Relaxed surfaces of SrCu2O4 (Pbcm)

Miller indices refer to the conventional cell with roughly a = 3.7 Å, b = 10.4 Å, c = 9.2 Å. A slab's termination, or an adsorbate's site, needn't be the most stable one. Unless it was free, the lattice is the bulk crystal's, which may come from another functional.

A (100) slab (16 Cu, 32 O and 8 Sr atoms), relaxed in r2SCAN:
56
Lattice="9.3423 0 0 0 10.3729 0 0 0 23.4124" pbc="T T F"
Sr 7.007 6.816 7.944
Sr 2.336 8.743 7.944
O 0 7.78 8.37
O 4.671 7.78 8.37
Cu 0.633 6.353 9.445
Cu 4.038 6.353 9.445
Cu 5.304 9.207 9.445
Cu 8.71 9.207 9.445
O 5.704 5.652 9.504
O 8.309 5.652 9.504
O 2.336 7.061 9.532
O 7.007 8.499 9.532
O 1.033 9.907 9.504
O 3.638 9.907 9.504
O 2.336 1.845 10.113
O 7.007 3.342 10.113
O 5.643 0.338 10.341
O 8.37 0.338 10.341
Cu 0.663 1.128 10.3
Cu 4.008 1.128 10.3
Cu 5.334 4.058 10.3
Cu 8.679 4.058 10.3
O 0.972 4.848 10.341
O 3.699 4.848 10.341
O 0 2.593 11.224
O 4.671 2.593 11.224
Sr 7.007 6.826 11.562
Sr 2.336 8.733 11.562
Sr 7.007 1.64 11.851
Sr 2.336 3.547 11.851
O 0 7.78 12.188
O 4.671 7.78 12.188
O 5.643 5.525 13.071
O 8.37 5.525 13.071
Cu 0.663 6.315 13.112
Cu 4.008 6.315 13.112
Cu 5.334 9.245 13.112
Cu 8.679 9.245 13.112
O 0.972 10.034 13.071
O 3.699 10.034 13.071
O 2.336 7.031 13.3
O 7.007 8.528 13.3
O 5.704 0.466 13.908
O 8.309 0.466 13.908
O 2.336 1.874 13.881
O 7.007 3.312 13.881
O 1.033 4.721 13.908
O 3.638 4.721 13.908
Cu 0.633 1.166 13.968
Cu 4.038 1.166 13.968
Cu 5.304 4.02 13.968
Cu 8.71 4.02 13.968
O 0 2.593 15.043
O 4.671 2.593 15.043
Sr 7.007 1.629 15.469
Sr 2.336 3.557 15.469

A (100) slab with OH added as an adsorbate (16 Cu, 1 H, 33 O and 8 Sr atoms, net moment 1 μB), relaxed in r2SCAN with the first 32 atoms held:
58
Lattice="9.3423 0 0 0 10.3729 0 0 0 23.4124" pbc="T T F"
Sr 7.007 6.816 6.694
Sr 2.336 8.743 6.694
O 0 7.78 7.12
O 4.671 7.78 7.12
Cu 0.633 6.353 8.195
Cu 4.038 6.353 8.195
Cu 5.304 9.207 8.195
Cu 8.71 9.207 8.195
O 5.704 5.652 8.254
O 8.309 5.652 8.254
O 2.336 7.061 8.282
O 7.007 8.499 8.282
O 1.033 9.907 8.254
O 3.638 9.907 8.254
O 2.336 1.845 8.863
O 7.007 3.342 8.863
Cu 0.663 1.128 9.05
Cu 4.008 1.128 9.05
Cu 5.334 4.058 9.05
Cu 8.679 4.058 9.05
O 5.643 0.338 9.091
O 8.37 0.338 9.091
O 0.972 4.848 9.091
O 3.699 4.848 9.091
O 0 2.593 9.974
O 4.671 2.593 9.974
Sr 7.007 6.826 10.312
Sr 2.336 8.733 10.312
Sr 7.007 1.64 10.601
Sr 2.336 3.547 10.601
O 0 7.78 10.938
O 4.671 7.78 10.938
O 5.647 5.525 11.815
O 8.365 5.526 11.816
O 0.986 10.023 11.831
O 3.686 10.023 11.83
Cu 0.649 6.296 11.865
Cu 4.021 6.296 11.865
O 2.335 6.969 11.95
Cu 5.32 9.256 11.867
Cu 8.693 9.256 11.867
O 7.007 8.573 11.97
O 2.335 1.896 12.63
O 7.006 3.289 12.604
O 1.028 4.706 12.644
O 3.642 4.706 12.644
O 5.698 0.472 12.654
O 8.315 0.472 12.654
Cu 0.645 1.175 12.704
Cu 4.026 1.176 12.704
Cu 5.306 4.003 12.69
Cu 8.706 4.004 12.691
O 4.689 2.588 13.718
O 9.324 2.588 13.717
Sr 7.007 1.637 14.263
Sr 2.334 3.573 14.423
O 2.324 3.48 16.713
H 2.322 3.489 17.669

A (100) slab with OH added as an adsorbate (16 Cu, 1 H, 33 O and 8 Sr atoms, net moment 1 μB), relaxed in r2SCAN with the first 32 atoms held:
58
Lattice="9.3423 0 0 0 10.3729 0 0 0 23.4124" pbc="T T F"
Sr 7.007 6.816 6.694
Sr 2.336 8.743 6.694
O 0 7.78 7.12
O 4.671 7.78 7.12
Cu 0.633 6.353 8.195
Cu 4.038 6.353 8.195
Cu 5.304 9.207 8.195
Cu 8.71 9.207 8.195
O 5.704 5.652 8.254
O 8.309 5.652 8.254
O 2.336 7.061 8.282
O 7.007 8.499 8.282
O 1.033 9.907 8.254
O 3.638 9.907 8.254
O 2.336 1.845 8.863
O 7.007 3.342 8.863
Cu 0.663 1.128 9.05
Cu 4.008 1.128 9.05
Cu 5.334 4.058 9.05
Cu 8.679 4.058 9.05
O 5.643 0.338 9.091
O 8.37 0.338 9.091
O 0.972 4.848 9.091
O 3.699 4.848 9.091
O 0 2.593 9.974
O 4.671 2.593 9.974
Sr 7.007 6.826 10.312
Sr 2.336 8.733 10.312
Sr 7.007 1.64 10.601
Sr 2.336 3.547 10.601
O 0 7.78 10.938
O 4.671 7.78 10.938
O 5.591 5.468 11.77
O 3.751 10.092 11.769
Cu 0.631 6.344 11.89
Cu 3.999 6.283 11.883
O 2.333 6.977 11.942
O 7.01 8.582 11.942
Cu 8.711 9.215 11.89
Cu 5.343 9.277 11.883
O 8.291 5.708 11.979
O 1.052 9.851 11.98
Cu 0.691 1.118 12.547
Cu 8.651 4.068 12.545
O 8.347 0.458 12.582
O 2.38 1.877 12.588
O 6.962 3.31 12.584
O 0.996 4.727 12.58
O 5.746 0.467 12.749
Cu 4.083 1.194 12.733
Cu 5.259 3.993 12.732
O 3.597 4.719 12.75
O -0.001 2.593 13.304
O 4.672 2.594 13.794
Sr 7.331 1.762 14.387
Sr 2.006 3.428 14.393
O 9.339 2.608 15.874
H 9.324 2.611 16.835

A (100) slab with OH added as an adsorbate (16 Cu, 1 H, 33 O and 8 Sr atoms, net moment 1 μB), relaxed in HSE06+D4 with the first 32 atoms held:
58
Lattice="9.3423 0 0 0 10.3729 0 0 0 23.4124" pbc="T T F"
Sr 7.007 6.816 6.694
Sr 2.336 8.743 6.694
O 0 7.78 7.12
O 4.671 7.78 7.12
Cu 0.633 6.353 8.195
Cu 4.038 6.353 8.195
Cu 5.304 9.207 8.195
Cu 8.71 9.207 8.195
O 5.704 5.652 8.254
O 8.309 5.652 8.254
O 2.336 7.061 8.282
O 7.007 8.499 8.282
O 1.033 9.907 8.254
O 3.638 9.907 8.254
O 2.336 1.845 8.863
O 7.007 3.342 8.863
Cu 0.663 1.128 9.05
Cu 4.008 1.128 9.05
Cu 5.334 4.058 9.05
Cu 8.679 4.058 9.05
O 5.643 0.338 9.091
O 8.37 0.338 9.091
O 0.972 4.848 9.091
O 3.699 4.848 9.091
O 0 2.593 9.974
O 4.671 2.593 9.974
Sr 7.007 6.826 10.312
Sr 2.336 8.733 10.312
Sr 7.007 1.64 10.601
Sr 2.336 3.547 10.601
O 0 7.78 10.938
O 4.671 7.78 10.938
O 5.679 5.52 11.815
O 8.335 5.519 11.814
Cu 0.58 6.284 11.85
Cu 4.091 6.284 11.85
O 2.336 6.836 11.837
Cu 5.33 9.262 11.834
Cu 8.684 9.262 11.835
O 0.98 10.002 11.807
O 3.691 10.001 11.807
O 7.007 8.576 11.931
O 5.688 0.471 12.604
O 8.326 0.471 12.605
O 2.335 1.867 12.585
O 7.007 3.284 12.587
O 0.986 4.717 12.623
O 3.685 4.717 12.621
Cu 0.644 1.157 12.652
Cu 4.027 1.157 12.651
Cu 5.32 3.991 12.667
Cu 8.693 3.991 12.667
O 4.695 2.577 13.654
O 9.319 2.578 13.656
Sr 7.006 1.612 14.207
Sr 2.337 3.528 14.389
O 2.357 3.473 16.617
H 2.357 3.47 17.57

A (100) slab (16 Cu, 32 O and 8 Sr atoms), relaxed in HSE06+D4 with the first 32 atoms held:
56
Lattice="9.3423 0 0 0 10.3729 0 0 0 23.4124" pbc="T T F"
Sr 7.007 6.816 6.694
Sr 2.336 8.743 6.694
O 0 7.78 7.12
O 4.671 7.78 7.12
Cu 0.633 6.353 8.195
Cu 4.038 6.353 8.195
Cu 5.304 9.207 8.195
Cu 8.71 9.207 8.195
O 5.704 5.652 8.254
O 8.309 5.652 8.254
O 2.336 7.061 8.282
O 7.007 8.499 8.282
O 1.033 9.907 8.254
O 3.638 9.907 8.254
O 2.336 1.845 8.863
O 7.007 3.342 8.863
Cu 0.663 1.128 9.05
Cu 4.008 1.128 9.05
Cu 5.334 4.058 9.05
Cu 8.679 4.058 9.05
O 5.643 0.338 9.091
O 8.37 0.338 9.091
O 0.972 4.848 9.091
O 3.699 4.848 9.091
O 0 2.593 9.974
O 4.671 2.593 9.974
Sr 7.007 6.826 10.312
Sr 2.336 8.733 10.312
Sr 7.007 1.64 10.601
Sr 2.336 3.547 10.601
O 0 7.78 10.938
O 4.671 7.78 10.938
O 5.63 5.523 11.787
O 8.384 5.523 11.787
Cu 0.661 6.307 11.836
Cu 4.01 6.307 11.836
Cu 5.332 9.252 11.836
Cu 8.681 9.252 11.836
O 0.958 10.037 11.787
O 3.713 10.037 11.787
O 2.336 7.007 11.977
O 7.007 8.553 11.977
O 5.693 0.464 12.628
O 8.32 0.464 12.628
O 2.336 1.85 12.601
O 7.007 3.337 12.601
O 1.022 4.722 12.628
O 3.649 4.722 12.628
Cu 0.628 1.16 12.672
Cu 4.043 1.16 12.672
Cu 5.299 4.027 12.672
Cu 8.714 4.027 12.672
O 0 2.593 13.734
O 4.671 2.593 13.734
Sr 7.007 1.648 14.153
Sr 2.336 3.538 14.153

A (100) slab with OH added as an adsorbate (16 Cu, 1 H, 33 O and 8 Sr atoms, net moment 1 μB), relaxed in HSE06+D4 with the first 32 atoms held:
58
Lattice="9.3423 0 0 0 10.3729 0 0 0 23.4124" pbc="T T F"
Sr 7.007 6.816 6.694
Sr 2.336 8.743 6.694
O 0 7.78 7.12
O 4.671 7.78 7.12
Cu 0.633 6.353 8.195
Cu 4.038 6.353 8.195
Cu 5.304 9.207 8.195
Cu 8.71 9.207 8.195
O 5.704 5.652 8.254
O 8.309 5.652 8.254
O 2.336 7.061 8.282
O 7.007 8.499 8.282
O 1.033 9.907 8.254
O 3.638 9.907 8.254
O 2.336 1.845 8.863
O 7.007 3.342 8.863
Cu 0.663 1.128 9.05
Cu 4.008 1.128 9.05
Cu 5.334 4.058 9.05
Cu 8.679 4.058 9.05
O 5.643 0.338 9.091
O 8.37 0.338 9.091
O 0.972 4.848 9.091
O 3.699 4.848 9.091
O 0 2.593 9.974
O 4.671 2.593 9.974
Sr 7.007 6.826 10.312
Sr 2.336 8.733 10.312
Sr 7.007 1.64 10.601
Sr 2.336 3.547 10.601
O 0 7.78 10.938
O 4.671 7.78 10.938
O 5.594 5.494 11.751
Cu 3.987 6.276 11.848
O 3.716 10.103 11.758
O 8.305 5.716 11.939
Cu 0.646 6.341 11.856
O 2.33 6.991 11.933
O 7.011 8.727 11.852
Cu 8.785 9.226 11.878
Cu 5.26 9.271 11.882
O 1.081 9.871 11.967
Cu 0.702 1.133 12.533
O 6.973 3.339 12.546
Cu 8.663 4.082 12.499
O 0.991 4.731 12.528
O 8.388 0.447 12.574
O 2.378 1.884 12.58
O 5.698 0.44 12.729
Cu 4.07 1.203 12.717
Cu 5.266 4.014 12.684
O 3.612 4.718 12.693
O 0.008 2.601 13.264
O 4.682 2.597 13.742
Sr 7.339 1.833 14.345
Sr 2.005 3.475 14.322
O 9.281 2.702 15.835
H 9.259 2.763 16.791
